Relaxed structures: F-43m CdS(110) on P4/nmm Bi2OS2(001)

2 cells of CdS(110) on 3 of Bi2OS2(001), with [1-10] along [100]; the film is strained by +1.1% and −4.7% in the plane and +1.4% along its normal. The learned potential PET-MAD placed the film on the substrate, for up to three pairs of terminations. DFT then relaxed up to 6 Å on each side of the interface, with the rest of the substrate held and the rest of the film rigid, and the same atoms of each slab alone.

The interface (24 Bi, 22 Cd, 12 O and 46 S atoms), relaxed in r2SCAN+rVV10:
104
Lattice="3.9508 0 0 0 11.8525 0 0 0 64" pbc="T T F"
S 0.004 1.98 7.718
S 0.004 5.93 7.718
S 0.004 9.881 7.718
Bi 1.967 0.002 8.062
Bi 1.967 3.952 8.062
Bi 1.967 7.903 8.062
S 1.976 0.002 10.547
S 1.976 3.952 10.547
S 1.976 7.903 10.547
Bi 0 1.975 11.882
Bi 0 5.926 11.882
Bi 0 9.877 11.882
O 0 0 13.136
O 1.975 1.975 13.136
O 0 3.951 13.136
O 1.975 5.926 13.136
O 0 7.902 13.136
O 1.975 9.877 13.136
Bi 1.975 0 14.391
Bi 1.975 3.951 14.391
Bi 1.975 7.902 14.391
S 0 1.975 15.743
S 0 5.926 15.743
S 0 9.877 15.743
Bi 0 1.975 18.247
Bi 0 5.926 18.247
Bi 0 9.877 18.247
S 1.975 0 18.608
S 1.975 3.951 18.608
S 1.975 7.902 18.608
S 0 1.975 21.585
S 0 5.926 21.585
S 0 9.877 21.585
Bi 1.975 0 21.947
Bi 1.975 3.951 21.947
Bi 1.975 7.902 21.947
S 1.975 0 24.45
S 1.975 3.951 24.45
S 1.975 7.902 24.45
Bi 0 1.975 25.802
Bi 0 5.926 25.802
Bi 0 9.877 25.802
O 0 0 27.057
O 1.975 1.975 27.057
O 0 3.951 27.057
O 1.975 5.926 27.057
O 0 7.902 27.057
O 1.975 9.877 27.057
Bi 1.975 0 28.311
Bi 1.975 3.951 28.311
Bi 1.975 7.902 28.311
S 0.001 6.014 29.587
S 0.001 1.898 29.651
S 0.002 9.854 29.766
S 1.978 3.987 31.866
Bi 0.005 2.06 32.12
Bi 0.005 5.879 32.089
Bi 0.004 9.856 32.305
S 1.978 0.105 32.576
S 1.978 7.856 32.859
S 0.003 4.947 35.02
Cd 1.978 0.049 35.308
Cd 1.978 6.474 35.284
S 0.003 10.409 35.273
Cd 0.008 3.459 37.036
S 1.983 1.854 37.058
S 1.982 7.744 37.422
Cd 0.007 9.278 37.482
Cd 1.987 0.552 39.248
S 0.011 4.681 39.278
Cd 1.986 6.228 39.415
S 0.011 10.84 39.421
S 1.988 1.824 41.431
Cd 0.013 3.386 41.433
S 1.988 7.751 41.431
Cd 0.013 9.313 41.433
Cd 1.988 0.423 43.534
S 0.013 4.787 43.532
Cd 1.988 6.35 43.534
S 0.013 10.714 43.532
S 1.988 1.824 45.634
Cd 0.013 3.386 45.635
S 1.988 7.751 45.634
Cd 0.013 9.313 45.635
Cd 1.988 0.423 47.736
S 0.013 4.787 47.735
Cd 1.988 6.35 47.736
S 0.013 10.714 47.735
S 1.988 1.824 49.836
Cd 0.013 3.386 49.837
S 1.988 7.751 49.836
Cd 0.013 9.313 49.837
Cd 1.989 0.374 51.875
Cd 1.989 6.3 51.875
S 0.013 4.739 51.974
S 0.013 10.665 51.974
S 1.99 1.817 53.952
S 1.99 7.743 53.952
Cd 0.015 3.373 54.158
Cd 0.015 9.299 54.158
Cd 1.989 5.913 55.596
Cd 1.989 11.84 55.596
S 0.014 4.658 56.296
S 0.014 10.584 56.296

The strained slab of F-43m CdS(110) alone (22 Cd and 22 S atoms), relaxed in r2SCAN+rVV10:
44
Lattice="3.9508 0 0 0 11.8525 0 0 0 34.56" pbc="T T F"
S 0.019 4.659 6.618
S 0.021 10.587 6.619
Cd 1.994 5.915 7.318
Cd 1.996 11.843 7.319
Cd 0.019 3.376 8.756
Cd 0.023 9.302 8.756
S 1.994 1.82 8.962
S 1.997 7.745 8.961
S 0.019 4.739 10.942
S 0.016 10.665 10.943
Cd 1.991 0.375 11.038
Cd 1.994 6.301 11.038
S 1.992 1.825 13.077
Cd 0.017 3.388 13.079
S 1.992 7.752 13.077
Cd 0.017 9.314 13.079
Cd 1.992 0.425 15.18
S 0.016 4.789 15.178
Cd 1.992 6.351 15.18
S 0.016 10.715 15.178
S 1.992 1.825 17.28
Cd 0.017 3.388 17.281
S 1.992 7.752 17.28
Cd 0.017 9.314 17.281
Cd 1.992 0.425 19.382
S 0.016 4.789 19.381
Cd 1.992 6.351 19.382
S 0.016 10.715 19.381
S 1.992 1.825 21.482
Cd 0.017 3.388 21.483
S 1.992 7.752 21.482
Cd 0.017 9.314 21.483
Cd 1.992 0.375 23.521
Cd 1.992 6.301 23.521
S 0.017 4.74 23.62
S 0.017 10.666 23.62
S 1.994 1.818 25.598
S 1.994 7.744 25.598
Cd 0.019 3.374 25.804
Cd 0.019 9.3 25.804
Cd 1.993 5.915 27.242
Cd 1.993 11.841 27.242
S 0.018 4.659 27.942
S 0.018 10.585 27.942
